Relaxed structures from a DFT study of a free-standing (010) film of 6 cation layers cut from polar orthorhombic (Pca21) Hf0.5Zr0.5O2; polar axis c, Hf and Zr in alternate planes, with 2 HF taken up on each face per 27 Å² cell

They can include metastable forms, forms that only their symmetry keeps from distorting, and reference structures, such as a clean host or a free molecule. Many lattices were held, and may come from another functional. Learned potentials proposed many of the starting structures, and made any amorphous part.

A film (4 F, 4 H, 6 Hf, 24 O and 6 Zr atoms), relaxed in r2SCAN+rVV10:
44
Lattice="5.0614 0 0 -0.0189 5.2481 0 0 0 29.8" pbc="T T F"
H 4.063 0.193 7.022
H 1.505 2.396 7.01
F 4.155 3.228 6.983
F 1.621 4.61 7.036
O 4.315 0.599 7.861
O 1.763 1.996 7.85
Hf 1.175 0.161 8.734
Zr 3.705 2.479 8.709
O 5.018 3.871 9.657
O 2.471 4.014 9.659
O 2.45 1.276 10.093
O 4.995 1.364 10.088
Hf 1.221 2.799 11.029
Zr 3.741 5.089 11.04
O 3.09 3.274 11.984
O 0.567 4.556 12.011
O 3.102 0.653 12.781
O 0.58 1.929 12.753
Hf 1.242 0.176 13.738
Zr 3.765 2.461 13.726
O 5.034 3.867 14.692
O 2.485 4.015 14.692
O 5.044 1.243 15.108
O 2.495 1.391 15.109
Hf 1.233 2.8 16.063
Zr 3.756 5.085 16.074
O 3.093 3.277 17.019
O 0.571 4.553 17.047
O 3.1 0.65 17.817
O 0.577 1.933 17.789
Hf 1.231 0.175 18.771
Zr 3.751 2.465 18.761
O 2.441 3.9 19.707
O 4.986 3.988 19.712
O 5.028 1.248 20.143
O 2.481 1.391 20.141
Hf 1.166 2.785 21.066
Zr 3.696 5.104 21.091
O 4.306 3.224 21.939
O 1.754 4.621 21.95
F 4.165 0.605 22.817
F 1.632 1.988 22.764
H 4.054 2.818 22.778
H 1.496 5.02 22.791

A film (4 F, 4 H, 6 Hf, 24 O and 6 Zr atoms), relaxed in r2SCAN+rVV10:
44
Lattice="5.0614 0 0 -0.0189 5.2481 0 0 0 29.8" pbc="T T F"
H 4.058 0.199 7.017
H 1.5 2.402 7.004
F 4.15 3.235 6.978
F 1.616 4.616 7.031
O 1.758 2.003 7.845
O 4.31 0.606 7.856
Hf 1.17 0.167 8.728
Zr 3.7 2.485 8.703
O 5.013 3.878 9.652
O 2.466 4.021 9.655
O 2.445 1.283 10.088
O 4.991 1.37 10.083
Hf 1.216 2.805 11.024
Zr 3.736 5.096 11.034
O 3.084 3.281 11.98
O 0.562 4.562 12.008
O 0.576 1.935 12.747
O 3.098 0.661 12.775
Hf 1.241 0.182 13.732
Zr 3.765 2.469 13.721
O 5.034 3.869 14.693
O 2.484 4.026 14.693
O 5.043 1.244 15.1
O 2.493 1.403 15.101
Hf 1.23 2.804 16.061
Zr 3.753 5.094 16.073
O 3.069 3.297 17.035
O 0.546 4.543 17.064
O 3.08 0.672 17.796
O 0.559 1.922 17.769
Hf 1.24 0.174 18.772
Zr 3.766 2.476 18.759
O 5.033 3.883 19.74
O 2.489 4.015 19.738
O 5.039 1.26 20.13
O 2.493 1.386 20.131
Hf 1.242 2.785 21.085
Zr 3.762 5.116 21.115
O 3.122 3.262 21.995
O 0.608 4.593 22.003
F 0.719 1.945 22.747
F 3.258 0.655 22.805
H 3.392 2.828 22.814
H 0.889 5.018 22.822

A film (4 F, 4 H, 6 Hf, 24 O and 6 Zr atoms), relaxed in r2SCAN+rVV10:
44
Lattice="5.0614 0 0 -0.0189 5.2481 0 0 0 29.8" pbc="T T F"
H 1.494 2.399 7.04
F 4.146 3.232 7.014
H 4.052 0.196 7.054
F 1.613 4.612 7.07
O 4.305 0.603 7.893
O 1.753 2 7.88
Zr 3.695 2.484 8.739
Hf 1.165 0.165 8.765
O 5.008 3.875 9.689
O 2.461 4.019 9.691
O 2.44 1.281 10.123
O 4.985 1.368 10.118
Hf 1.21 2.802 11.059
Zr 3.731 5.095 11.071
O 3.073 3.282 12.02
O 0.55 4.556 12.047
O 3.09 0.661 12.806
O 0.568 1.931 12.778
Hf 1.24 0.178 13.765
Zr 3.764 2.47 13.754
O 5.032 3.859 14.741
O 2.482 4.034 14.742
O 5.041 1.226 15.126
O 2.492 1.417 15.128
Hf 1.218 2.792 16.1
Zr 3.744 5.102 16.117
O 2.985 3.337 17.125
O 0.459 4.485 17.163
O 3.044 0.694 17.796
O 0.518 1.877 17.763
Hf 1.279 0.143 18.798
Zr 3.819 2.507 18.777
O 5.046 3.761 19.903
O 2.492 4.146 19.919
O 0.016 1.112 20.108
O 2.529 1.552 20.09
Hf 1.211 2.699 21.247
Zr 3.725 5.213 21.256
O 2.823 3.519 22.325
O 0.305 4.373 22.312
F 2.28 0.93 22.432
F 4.835 1.762 22.437
H 3.433 2.926 22.786
H 0.908 4.975 22.774
